Relaxed crystal structures

FeCoAl2 (P4/mmm), relaxed in PBEsol:
{"group": "P4/mmm", "cell": {"a": 4.017, "c": 2.815}, "sites": [["Fe", "1a", 0, 0, 0], ["Co", "1c", 0.5, 0.5, 0], ["Al", "2e", 0, 0.5, 0.5]]}
